Relaxed structures from a DFT study of N on O's site in amorphous In-Zn oxide (In:Zn = 5:1)

They can include metastable forms and reference structures, such as a clean host or a free molecule. Learned potentials proposed many of the starting structures, and made any amorphous part.

A periodic cell (In60NO101Zn12, charge +1), relaxed in r2SCAN:
174
Lattice="13.2382 0 0 0 13.2382 0 0 0 13.2382" pbc="T T T"
O 3.849 11.811 0.041
O 7.37 2.036 0.158
In 11.149 1.671 0.287
In 13.105 12.215 0.252
Zn 7.955 0.16 0.493
Zn 7.139 8.193 0.471
O 5.879 6.691 0.599
O 12.435 8.442 0.56
In 9.479 10.527 0.603
In 5.361 1.919 0.71
O 1.975 8.521 0.678
In 5.692 11.018 0.732
O 10.664 6.178 0.92
In 2.521 10.49 0.892
O 10.303 3.408 1.046
In 3.954 7.591 0.957
O 1.339 3.415 1.147
O 11.264 11.428 1.098
O 6.117 13.026 1.256
In 3.295 4.251 1.365
O 2.586 6.114 1.54
In 0.679 7.086 1.543
O 12.478 0.705 1.604
O 9.496 0.754 1.573
In 1.406 1.428 1.67
O 7.94 4.731 1.733
O 4.381 9.666 1.654
O 7.624 10.662 1.668
O 3.626 2.195 1.936
O 0.792 11.084 1.857
In 8.402 2.682 2.149
Zn 9.682 7.279 2.131
In 12.162 9.749 2.192
O 7.784 7.749 2.348
O 10.103 9.197 2.265
In 11.201 4.593 2.538
O 13.076 5.497 2.462
In 6.488 6.012 2.575
In 10.949 12.858 2.728
O 6.396 2.084 2.802
O 4.799 7.39 3.037
O 4.619 4.713 3.171
In 6.069 13.23 3.326
O 1.577 0.349 3.393
O 12.996 8.185 3.403
In 8.282 9.594 3.371
O 12.507 3.244 3.671
O 9.707 3.381 3.727
O 10.239 6.14 3.696
O 12.139 11.371 3.674
In 4.572 9.38 3.783
In 4.426 2.757 3.86
In 1.045 11.558 3.93
O 2.498 9.873 3.951
In 0.767 4.625 4.113
O 4.973 11.467 4.141
O 10.195 0.535 4.391
O 9.451 10.966 4.426
O 4.542 0.815 4.57
In 3.984 6.211 4.599
O 1.927 6.42 4.636
Zn 11.729 7.033 4.611
O 6.651 9.424 4.638
O 2.306 3.219 4.704
O 6.884 5.852 4.766
In 11.18 2.263 4.874
In 8.888 4.938 4.884
In 1.26 8.486 4.856
O 7.178 13.081 5.104
In 1.438 1.254 5.289
In 11.294 10.294 5.294
Zn 3.707 12.43 5.367
O 12.854 5.704 5.632
Zn 6.544 7.67 5.619
O 4.501 8.044 5.627
O 0.173 10.162 5.602
O 10.825 8.354 5.692
O 1.869 12.338 5.729
In 9.198 12.579 5.739
O 12.712 1.11 5.78
O 5.025 3.122 5.934
O 7.902 3.286 5.912
In 6.286 11.146 5.869
Zn 6.402 4.463 6.245
In 5.831 1.167 6.281
O 9.91 5.397 6.612
O 3.612 5.551 6.701
O 11.151 11.753 6.849
O 10.936 2.804 6.941
In 3.132 3.48 6.88
In 1.466 6.132 6.924
O 7.84 7.914 6.944
O 4.969 12.521 6.93
O 2.76 1.457 6.964
O 1.64 8.178 6.951
O 8.022 11.308 7.099
In 11.84 4.715 7.214
O 1.073 4.104 7.307
In 9.84 7.365 7.298
In 0.817 11.18 7.278
In 3.631 8.794 7.433
O 9.525 0.589 7.468
O 5.46 9.907 7.502
In 11.761 0.723 7.607
In 8.827 2.616 7.596
O 6.919 1.321 7.997
O 6.471 5.186 7.978
O 11.815 6.753 8.127
In 7.492 9.502 8.201
O 2.64 10.637 8.238
O 0.332 12.989 8.196
O 9.707 9.125 8.604
In 10.992 10.728 8.64
In 2.254 0.554 8.733
In 4.638 5.696 8.735
In 8.045 12.801 8.679
O 12.939 10.05 8.818
In 4.728 11.463 8.863
O 3.46 3.956 9.077
O 4.02 7.633 9.082
In 13.083 7.97 9.231
O 12.241 4.225 9.291
O 1.266 6.252 9.259
In 1.182 4.071 9.434
O 9.271 6.405 9.367
O 8.922 3.408 9.527
Zn 5.797 1.262 9.644
O 6.758 11.359 9.561
O 4.198 0.148 9.666
O 11.476 1.158 9.69
In 7.613 5.212 9.718
O 9.619 11.699 9.793
Zn 11.155 5.872 9.919
O 1.475 2.06 9.986
O 7.228 8.683 10.105
O 5.926 3.023 10.398
In 2.016 10.464 10.372
O 1.696 12.586 10.448
O 7.779 0.636 10.486
In 10.927 3.111 10.516
In 9.452 8.13 10.484
O 4.109 10.251 10.511
O 5.799 6.091 10.556
O 11.556 7.667 10.808
In 5.173 8.341 10.785
O 1.188 8.567 10.769
In 0.048 0.862 10.942
In 3.968 3.325 11.141
In 9.899 13.234 11.121
In 2.087 6.668 11.233
In 7.62 10.547 11.276
In 7.762 2.55 11.37
O 2.117 4.472 11.429
O 10.813 4.947 11.64
O 9.787 1.945 11.903
O 7.765 4.671 11.852
In 3.127 13.119 11.888
O 12.537 2.624 12.065
O 3.8 7.398 12.068
O 11.803 13.113 12.101
O 4.232 1.534 12.204
N 9.216 9.303 12.186
Zn 5.962 5.407 12.395
O 1.11 10.818 12.383
Zn 0.455 9.005 12.52
O 8.643 12.072 12.518
O 0.38 6.253 12.639
Zn 11.653 6.921 12.635
O 8.74 7.906 12.638
O 6.193 9.558 12.551
In 0.416 4.201 12.744
O 1.36 0.474 13.008
O 4.736 4.012 13.087
In 9.306 4.958 13.184

A periodic cell (In60NO101Zn12, charge +1), relaxed in HSE06:
174
Lattice="13.2382 0 0 0 13.2382 0 0 0 13.2382" pbc="T T T"
O 3.837 11.791 0.035
O 7.356 2.018 0.144
In 13.102 12.214 0.247
In 11.142 1.681 0.285
Zn 7.954 0.149 0.503
Zn 7.125 8.206 0.484
O 5.87 6.694 0.607
O 12.455 8.423 0.574
In 9.489 10.521 0.575
In 5.359 1.915 0.707
O 1.978 8.518 0.703
In 5.679 11.014 0.74
O 10.638 6.165 0.913
In 3.95 7.587 0.948
In 2.515 10.484 0.905
O 1.364 3.397 1.141
O 10.304 3.406 1.06
O 11.267 11.419 1.087
O 6.111 13.006 1.272
In 3.31 4.244 1.381
O 2.593 6.101 1.495
In 0.688 7.068 1.549
O 12.463 0.709 1.589
O 9.496 0.758 1.574
O 7.632 10.64 1.632
In 1.399 1.424 1.682
O 7.916 4.722 1.717
O 4.377 9.663 1.658
O 3.645 2.199 1.948
O 0.794 11.091 1.856
Zn 9.68 7.278 2.137
In 8.394 2.687 2.151
O 10.102 9.203 2.244
In 12.16 9.739 2.187
O 7.782 7.75 2.361
In 11.2 4.595 2.545
O 13.085 5.488 2.473
In 6.491 6.02 2.579
In 10.962 12.861 2.712
O 6.402 2.073 2.792
O 4.791 7.387 3.036
O 4.608 4.711 3.193
In 6.061 -0.001 3.33
In 8.283 9.611 3.347
O 1.541 0.361 3.403
O 13.002 8.189 3.405
O 12.473 3.277 3.709
O 9.685 3.38 3.729
O 10.25 6.132 3.695
O 12.136 11.358 3.656
In 4.573 9.377 3.781
In 4.422 2.758 3.872
In 1.039 11.556 3.928
O 2.502 9.876 3.95
In 0.752 4.627 4.144
O 4.979 11.464 4.141
O 10.232 0.516 4.39
O 9.446 10.951 4.434
O 4.549 0.819 4.567
In 3.976 6.222 4.6
O 1.927 6.418 4.628
Zn 11.725 7.033 4.632
O 6.658 9.439 4.617
O 2.288 3.211 4.713
O 6.903 5.848 4.761
In 1.266 8.492 4.843
In 11.158 2.267 4.887
In 8.898 4.939 4.894
O 7.181 13.079 5.091
In 1.426 1.248 5.305
In 11.301 10.3 5.285
Zn 3.708 12.428 5.362
Zn 6.567 7.68 5.598
O 4.515 8.048 5.619
O 0.18 10.17 5.593
O 12.869 5.713 5.667
O 10.846 8.373 5.709
O 1.865 12.336 5.714
In 9.201 12.575 5.725
O 12.71 1.16 5.814
O 5.03 3.097 5.943
O 7.929 3.313 5.942
In 6.292 11.146 5.859
In 5.833 1.146 6.279
Zn 6.406 4.453 6.257
O 9.928 5.454 6.589
O 3.627 5.537 6.689
O 11.139 11.746 6.831
O 10.92 2.839 6.933
In 3.136 3.475 6.881
In 1.491 6.14 6.924
O 7.846 7.942 6.943
O 1.685 8.171 6.911
O 4.974 12.513 6.916
O 2.728 1.464 6.98
O 8.013 11.317 7.095
In 11.82 4.744 7.226
O 1.109 4.13 7.321
In 9.837 7.397 7.3
In 0.831 11.163 7.276
O 9.54 0.592 7.445
In 3.651 8.793 7.427
O 5.462 9.922 7.496
In 11.768 0.725 7.612
In 8.833 2.602 7.607
O 6.929 1.296 7.981
O 6.473 5.167 8
O 11.792 6.77 8.154
In 7.483 9.512 8.202
O 2.636 10.624 8.243
O 0.337 12.965 8.186
O 9.695 9.144 8.614
In 10.996 10.727 8.614
In 2.241 0.553 8.745
In 4.649 5.68 8.739
In 8.074 12.796 8.672
O 12.919 10.022 8.784
In 4.739 11.464 8.858
O 4.055 7.618 9.049
O 3.471 3.957 9.085
O 12.239 4.237 9.286
O 1.258 6.266 9.274
In 13.061 7.968 9.263
In 1.182 4.079 9.427
O 9.247 6.433 9.385
O 8.923 3.413 9.521
O 4.192 0.138 9.639
Zn 5.802 1.245 9.623
O 6.771 11.377 9.566
O 11.497 1.184 9.678
In 7.618 5.218 9.729
O 9.671 11.743 9.761
Zn 11.125 5.877 9.928
O 1.447 2.062 9.973
O 7.199 8.701 10.097
O 5.918 2.981 10.421
In 2.038 10.465 10.382
O 7.82 0.645 10.463
In 10.93 3.114 10.511
In 9.456 8.156 10.481
O 4.116 10.236 10.483
O 1.699 12.591 10.467
O 5.8 6.079 10.563
O 11.542 7.667 10.828
In 5.162 8.326 10.767
O 1.186 8.578 10.771
In 0.034 0.878 10.939
In 3.974 3.318 11.147
In 9.897 13.229 11.131
In 2.071 6.665 11.24
In 7.583 10.539 11.285
In 7.766 2.538 11.364
O 2.121 4.466 11.412
O 10.785 4.93 11.631
O 9.799 1.942 11.897
O 7.769 4.651 11.851
In 3.099 13.121 11.922
O 12.54 2.633 12.076
O 3.78 7.411 12.053
O 11.812 13.118 12.091
O 4.197 1.532 12.221
N 9.173 9.303 12.176
Zn 5.971 5.396 12.409
O 1.117 10.819 12.391
Zn 0.472 9.006 12.536
O 8.639 12.068 12.505
O 0.384 6.224 12.641
Zn 11.66 6.901 12.649
O 8.709 7.946 12.63
O 6.171 9.574 12.554
In 0.458 4.178 12.741
O 1.355 0.467 13.04
O 4.727 4.003 13.088
In 9.305 4.931 13.184

A periodic cell (In60NO101Zn12, net moment 1 μB), relaxed in r2SCAN:
174
Lattice="13.2382 0 0 0 13.2382 0 0 0 13.2382" pbc="T T T"
O 3.902 11.761 0
O 7.353 2.034 0.187
In 13.113 12.219 0.249
In 11.128 1.72 0.297
Zn 7.294 8.029 0.292
Zn 7.941 0.173 0.58
O 5.858 6.677 0.585
O 12.474 8.46 0.573
In 9.472 10.537 0.557
In 5.343 1.916 0.72
O 1.996 8.541 0.732
In 5.759 10.998 0.739
In 2.552 10.512 0.925
O 10.26 3.467 1.002
O 10.778 6.178 0.969
In 3.972 7.603 0.958
O 1.331 3.423 1.116
O 11.264 11.441 1.096
O 6.072 13.035 1.271
In 3.285 4.257 1.363
O 2.602 6.127 1.539
O 12.47 0.727 1.587
O 9.509 0.797 1.595
In 0.691 7.086 1.562
In 1.387 1.446 1.68
O 7.939 4.787 1.739
O 4.42 9.678 1.66
O 7.697 10.828 1.722
O 3.608 2.203 1.947
O 0.803 11.103 1.863
In 8.401 2.748 2.11
Zn 9.719 7.276 2.124
O 10.107 9.207 2.209
In 12.163 9.764 2.192
O 7.813 7.782 2.266
In 11.214 4.604 2.509
O 13.107 5.499 2.497
In 6.495 6.058 2.565
In 10.954 12.865 2.713
O 6.395 2.097 2.812
O 4.808 7.397 3.042
O 4.612 4.72 3.175
In 8.292 9.606 3.33
In 6.081 13.233 3.333
O 1.563 0.358 3.401
O 12.977 8.199 3.425
O 12.517 3.236 3.657
O 9.723 3.395 3.711
O 10.251 6.156 3.703
O 12.138 11.373 3.681
In 4.583 9.383 3.786
In 4.44 2.762 3.857
O 2.504 9.877 3.934
In 1.042 11.565 3.942
In 0.767 4.62 4.145
O 4.983 11.463 4.157
O 10.217 0.52 4.394
O 9.469 10.929 4.439
O 4.542 0.813 4.57
In 3.989 6.212 4.601
O 1.933 6.423 4.641
O 6.672 9.418 4.615
O 2.309 3.214 4.716
Zn 11.719 7.039 4.654
O 6.893 5.871 4.76
In 1.27 8.488 4.847
In 11.184 2.263 4.861
In 8.902 4.952 4.872
O 7.189 13.072 5.103
In 1.444 1.249 5.304
In 11.309 10.279 5.312
Zn 3.714 12.421 5.372
Zn 6.558 7.68 5.62
O 4.513 8.049 5.623
O 0.189 10.168 5.604
O 12.86 5.709 5.653
O 1.877 12.332 5.741
In 9.213 12.557 5.726
O 12.715 1.103 5.782
O 10.844 8.351 5.77
O 5.034 3.126 5.931
O 7.91 3.3 5.885
In 6.308 11.129 5.871
Zn 6.413 4.471 6.235
In 5.83 1.164 6.274
O 9.908 5.404 6.613
O 3.621 5.557 6.703
O 10.945 2.81 6.92
In 3.14 3.483 6.877
In 1.469 6.144 6.943
O 1.665 8.187 6.932
O 11.157 11.721 6.883
O 4.984 12.511 6.926
O 2.776 1.455 6.97
O 7.835 7.912 6.959
O 8.044 11.292 7.091
In 11.834 4.718 7.226
O 1.087 4.107 7.301
In 0.809 11.163 7.303
O 9.534 0.601 7.424
In 9.823 7.352 7.377
In 3.645 8.785 7.435
O 5.474 9.895 7.5
In 11.759 0.696 7.603
In 8.841 2.63 7.565
O 6.929 1.334 7.973
O 6.479 5.159 7.983
O 11.811 6.735 8.154
In 7.513 9.49 8.234
O 0.349 12.987 8.199
O 2.644 10.628 8.253
In 8.059 12.825 8.642
In 2.27 0.546 8.737
In 4.65 5.681 8.737
O 9.661 9.065 8.724
In 10.948 10.65 8.662
O 12.916 10.025 8.818
In 4.735 11.453 8.852
O 3.455 3.952 9.069
O 4.02 7.616 9.082
O 12.251 4.203 9.287
O 1.262 6.256 9.259
In 13.045 7.959 9.291
In 1.182 4.064 9.428
O 9.251 6.365 9.38
O 8.935 3.365 9.508
O 6.768 11.37 9.513
Zn 5.809 1.237 9.636
O 4.206 0.132 9.657
O 11.487 1.159 9.674
In 7.606 5.148 9.741
O 9.622 11.768 9.736
Zn 11.138 5.857 9.941
O 1.488 2.051 9.989
O 7.193 8.697 10.142
O 5.912 2.997 10.382
In 2.056 10.454 10.395
O 7.73 0.612 10.469
In 10.918 3.096 10.511
O 4.148 10.238 10.511
O 1.71 12.577 10.455
O 5.783 6.06 10.568
In 9.334 7.988 10.696
O 11.55 7.627 10.838
In 5.191 8.318 10.781
O 1.199 8.569 10.782
In 0.046 0.849 10.919
In 3.97 3.313 11.136
In 9.91 13.208 11.144
In 2.105 6.664 11.224
In 7.652 10.636 11.228
In 7.752 2.49 11.388
O 2.118 4.471 11.418
O 10.846 4.907 11.645
O 7.738 4.544 11.834
O 9.789 1.907 11.893
N 9.46 9.69 11.903
In 3.131 13.104 11.907
O 12.544 2.599 12.063
O 3.786 7.455 12.067
O 11.83 13.081 12.074
O 4.228 1.523 12.207
Zn 6.003 5.365 12.411
O 1.156 10.823 12.401
O 8.655 7.143 12.521
Zn 0.51 9.011 12.549
O 8.603 12.163 12.546
O 6.364 9.557 12.589
In 0.393 4.207 12.716
O 0.417 6.261 12.652
Zn 11.692 6.937 12.657
O 1.385 0.458 13.038
O 4.724 3.998 13.088
In 9.268 5.147 13.129

A periodic cell (In60NO101Zn12, net moment 1 μB), relaxed in HSE06:
174
Lattice="13.2382 0 0 0 13.2382 0 0 0 13.2382" pbc="T T T"
O 3.896 11.741 -0.001
O 7.341 2.023 0.178
In 13.114 12.222 0.242
In 11.117 1.745 0.298
Zn 7.287 8.026 0.29
In 9.477 10.553 0.547
Zn 7.942 0.169 0.594
O 5.846 6.678 0.588
O 12.498 8.442 0.588
In 5.34 1.912 0.715
O 2.004 8.536 0.751
In 5.751 10.996 0.756
In 3.97 7.599 0.945
In 2.549 10.504 0.936
O 10.25 3.476 1.013
O 10.761 6.167 0.966
O 1.359 3.405 1.117
O 11.271 11.44 1.088
O 6.065 13.024 1.287
In 3.303 4.251 1.381
O 2.61 6.114 1.494
O 12.456 0.74 1.567
O 9.515 0.804 1.594
In 0.702 7.068 1.566
In 1.386 1.442 1.695
O 7.91 4.789 1.719
O 4.418 9.673 1.664
O 7.711 10.834 1.709
O 0.808 11.109 1.862
O 3.628 2.205 1.959
In 8.391 2.764 2.105
Zn 9.72 7.281 2.127
O 10.107 9.218 2.189
In 12.163 9.756 2.187
O 7.814 7.791 2.271
In 11.208 4.614 2.513
O 13.116 5.491 2.503
In 6.501 6.076 2.567
In 10.976 12.879 2.697
O 6.4 2.092 2.804
O 4.801 7.392 3.039
O 4.595 4.715 3.199
In 6.076 0.003 3.336
In 8.295 9.623 3.313
O 1.524 0.368 3.414
O 12.98 8.206 3.43
O 12.476 3.273 3.692
O 9.698 3.4 3.71
O 10.257 6.155 3.702
O 12.135 11.363 3.665
In 4.583 9.379 3.784
In 4.442 2.76 3.866
O 2.507 9.878 3.938
In 1.036 11.56 3.94
In 0.75 4.623 4.17
O 4.991 11.456 4.155
O 10.252 0.502 4.392
O 9.465 10.909 4.458
O 4.549 0.814 4.566
In 3.979 6.222 4.599
O 1.931 6.423 4.632
O 6.678 9.429 4.597
O 2.285 3.205 4.724
Zn 11.708 7.04 4.682
O 6.911 5.87 4.752
In 1.271 8.493 4.837
In 11.159 2.271 4.873
In 8.911 4.957 4.882
O 7.191 13.068 5.092
In 1.43 1.242 5.32
In 11.318 10.287 5.308
Zn 3.714 12.414 5.362
Zn 6.579 7.688 5.605
O 4.525 8.051 5.614
O 0.196 10.176 5.6
O 12.874 5.717 5.686
O 1.873 12.329 5.727
In 9.214 12.554 5.712
O 12.709 1.151 5.813
O 10.862 8.373 5.794
O 5.037 3.098 5.938
O 7.938 3.328 5.914
In 6.313 11.126 5.862
Zn 6.415 4.458 6.243
In 5.825 1.138 6.276
O 9.93 5.467 6.586
O 3.632 5.54 6.687
O 10.924 2.848 6.909
In 3.14 3.476 6.872
In 1.491 6.15 6.944
O 1.704 8.179 6.896
O 11.147 11.714 6.874
O 4.986 12.497 6.91
O 2.744 1.461 6.983
O 7.839 7.941 6.962
O 8.034 11.303 7.09
In 11.813 4.746 7.237
O 1.12 4.132 7.315
In 0.821 11.146 7.305
O 9.548 0.601 7.401
In 9.819 7.383 7.386
In 3.662 8.784 7.425
O 5.476 9.905 7.497
In 11.766 0.687 7.604
In 8.846 2.613 7.573
O 6.94 1.306 7.955
O 6.479 5.139 7.999
O 11.792 6.75 8.181
In 7.507 9.501 8.241
O 0.358 12.965 8.193
O 2.64 10.611 8.26
In 10.945 10.646 8.643
In 8.088 12.82 8.638
In 2.264 0.545 8.75
In 4.656 5.659 8.735
O 9.645 9.083 8.741
O 12.893 9.999 8.788
In 4.745 11.451 8.847
O 4.052 7.597 9.04
O 3.464 3.948 9.073
O 12.251 4.213 9.282
O 1.255 6.268 9.274
In 13.025 7.959 9.32
In 1.182 4.07 9.42
O 9.225 6.387 9.386
O 8.936 3.368 9.499
O 6.781 11.384 9.518
O 4.207 0.121 9.621
Zn 5.823 1.217 9.623
O 11.506 1.188 9.653
In 7.61 5.148 9.746
O 9.671 11.806 9.714
Zn 11.112 5.864 9.948
O 1.462 2.052 9.976
O 7.167 8.713 10.145
O 7.763 0.62 10.449
O 5.905 2.958 10.404
In 2.08 10.454 10.407
In 10.917 3.1 10.502
O 4.157 10.217 10.484
O 1.722 12.581 10.474
O 5.78 6.047 10.565
In 9.322 7.992 10.708
In 5.174 8.293 10.748
O 1.197 8.579 10.784
In 0.026 0.862 10.899
O 11.535 7.628 10.858
In 3.976 3.302 11.139
In 2.085 6.659 11.231
In 7.617 10.634 11.239
In 9.91 13.198 11.159
In 7.758 2.48 11.386
O 2.124 4.463 11.399
O 10.805 4.893 11.629
O 7.736 4.527 11.825
O 9.803 1.897 11.884
N 9.423 9.7 11.901
In 3.103 13.102 11.95
O 3.77 7.459 12.047
O 11.849 13.069 12.047
O 12.546 2.606 12.071
O 4.199 1.517 12.219
Zn 6.004 5.354 12.417
O 1.168 10.825 12.408
O 8.643 7.135 12.515
O 8.598 12.166 12.539
Zn 0.527 9.014 12.563
O 6.369 9.58 12.609
In 0.443 4.176 12.715
O 0.419 6.227 12.651
Zn 11.702 6.918 12.67
O 1.388 0.447 13.082
O 4.713 3.986 13.088
In 9.256 5.15 13.121

A periodic cell (In60NO101Zn12, charge -1), relaxed in r2SCAN:
174
Lattice="13.2382 0 0 0 13.2382 0 0 0 13.2382" pbc="T T T"
In 11.057 1.676 0.236
O 7.328 2.08 0.192
In 13.103 12.177 0.242
Zn 7.291 7.961 0.311
In 9.436 10.337 0.43
Zn 7.858 0.224 0.646
O 5.856 6.618 0.578
O 12.483 8.472 0.568
In 5.312 1.939 0.719
In 5.788 10.98 0.747
O 2.004 8.527 0.753
O 10.238 3.434 0.975
O 10.804 6.13 0.981
In 3.981 7.585 0.961
In 2.568 10.496 0.955
O 11.181 11.407 1.044
O 1.282 3.421 1.084
O 6.01 13.027 1.315
In 3.234 4.244 1.356
O 12.409 0.69 1.54
O 9.466 0.793 1.583
O 2.599 6.122 1.565
In 0.691 7.077 1.583
In 1.3 1.453 1.675
O 7.955 4.801 1.749
O 4.435 9.666 1.671
O 7.701 10.713 1.686
O 0.793 11.088 1.853
O 3.572 2.213 1.961
In 8.389 2.761 2.115
Zn 9.698 7.208 2.129
O 10.096 9.141 2.158
In 12.129 9.758 2.182
O 7.806 7.733 2.298
In 11.225 4.558 2.498
O 13.101 5.5 2.534
In 6.477 6.029 2.58
In 10.887 12.811 2.669
O 6.372 2.116 2.81
O 4.806 7.396 3.043
O 4.61 4.725 3.179
In 8.308 9.576 3.322
In 6.041 0.013 3.352
O 1.512 0.364 3.392
O 12.975 8.199 3.415
O 12.539 3.203 3.644
O 9.732 3.394 3.704
O 10.274 6.126 3.708
O 12.124 11.354 3.651
In 4.594 9.386 3.793
In 4.415 2.773 3.865
O 2.502 9.869 3.895
In 1.029 11.56 3.928
In 0.751 4.616 4.184
O 4.978 11.465 4.183
O 10.225 0.513 4.348
O 9.475 10.942 4.391
O 4.526 0.832 4.596
In 3.994 6.214 4.611
Zn 11.721 7.048 4.65
O 6.687 9.431 4.617
O 2.3 3.213 4.728
O 1.935 6.416 4.651
O 6.89 5.89 4.776
In 1.281 8.481 4.83
In 11.189 2.245 4.858
In 8.915 4.964 4.88
O 7.195 13.098 5.081
In 1.433 1.236 5.31
In 11.304 10.281 5.31
Zn 3.727 12.432 5.41
Zn 6.575 7.699 5.63
O 4.526 8.056 5.62
O 0.19 10.154 5.579
O 12.856 5.734 5.676
O 10.802 8.354 5.736
O 1.887 12.312 5.716
In 9.229 12.573 5.707
O 12.706 1.098 5.795
O 7.893 3.328 5.845
O 5.031 3.145 5.936
In 6.338 11.152 5.87
Zn 6.407 4.498 6.245
In 5.867 1.194 6.271
O 9.849 5.446 6.662
O 3.64 5.561 6.708
O 10.942 2.9 6.864
In 3.139 3.485 6.887
O 1.696 8.202 6.913
O 11.163 11.719 6.851
O 5.016 12.539 6.93
O 2.757 1.458 6.972
In 1.489 6.156 6.968
O 7.828 7.952 6.989
O 8.067 11.364 7.086
O 9.552 0.701 7.314
O 1.091 4.114 7.302
In 11.804 4.774 7.253
In 0.846 11.108 7.289
In 9.813 7.403 7.413
In 3.677 8.78 7.443
In 8.86 2.705 7.525
O 5.49 9.911 7.487
In 11.767 0.642 7.612
O 6.955 1.41 7.964
O 6.526 5.151 8.011
O 11.777 6.787 8.166
In 7.535 9.547 8.25
O 0.4 12.929 8.151
O 2.679 10.61 8.256
In 2.272 0.524 8.736
O 9.67 9.158 8.709
In 10.982 10.715 8.704
In 8.126 12.939 8.663
In 4.687 5.654 8.761
O 12.928 10.008 8.809
In 4.787 11.466 8.846
O 3.439 3.978 9.06
O 4.035 7.591 9.08
O 1.25 6.264 9.247
O 12.235 4.288 9.317
In 13.033 7.958 9.316
In 1.145 4.04 9.421
O 11.879 1.405 9.53
O 8.95 3.368 9.507
O 9.255 6.489 9.481
O 6.855 11.366 9.454
O 9.982 12.303 9.46
O 4.196 0.114 9.639
Zn 5.781 1.251 9.643
In 7.66 5.201 9.775
Zn 11.088 5.861 10.003
O 1.662 2.063 10.072
O 7.187 8.7 10.15
O 5.857 3.013 10.423
In 2.1 10.438 10.397
O 7.483 0.568 10.478
In 10.923 3.004 10.484
O 4.202 10.23 10.497
O 1.719 12.554 10.46
O 5.814 6.077 10.587
In 9.408 8.191 10.783
In 5.196 8.276 10.791
O 1.216 8.562 10.785
In 0.116 0.861 10.941
O 11.562 7.624 10.888
In 3.872 3.229 11.107
In 2.093 6.641 11.218
In 7.517 10.595 11.255
In 7.774 2.421 11.36
O 2.057 4.471 11.41
In 9.903 12.667 11.446
N 9.617 10.163 11.58
O 10.838 4.805 11.656
O 9.794 1.611 11.769
O 7.748 4.507 11.834
In 3.124 13.064 11.928
O 11.897 12.987 12.004
O 12.529 2.553 12.088
O 3.77 7.431 12.071
O 4.2 1.487 12.233
Zn 5.969 5.281 12.395
O 1.209 10.806 12.41
O 8.78 7.227 12.588
Zn 0.546 9.002 12.559
O 6.319 9.466 12.613
In 0.314 4.213 12.695
O 0.406 6.266 12.674
Zn 11.69 6.958 12.704
O 8.259 12.127 12.651
O 1.372 0.436 13.045
O 4.653 3.975 13.07
In 9.271 5.15 13.114
O 3.925 11.711 13.226
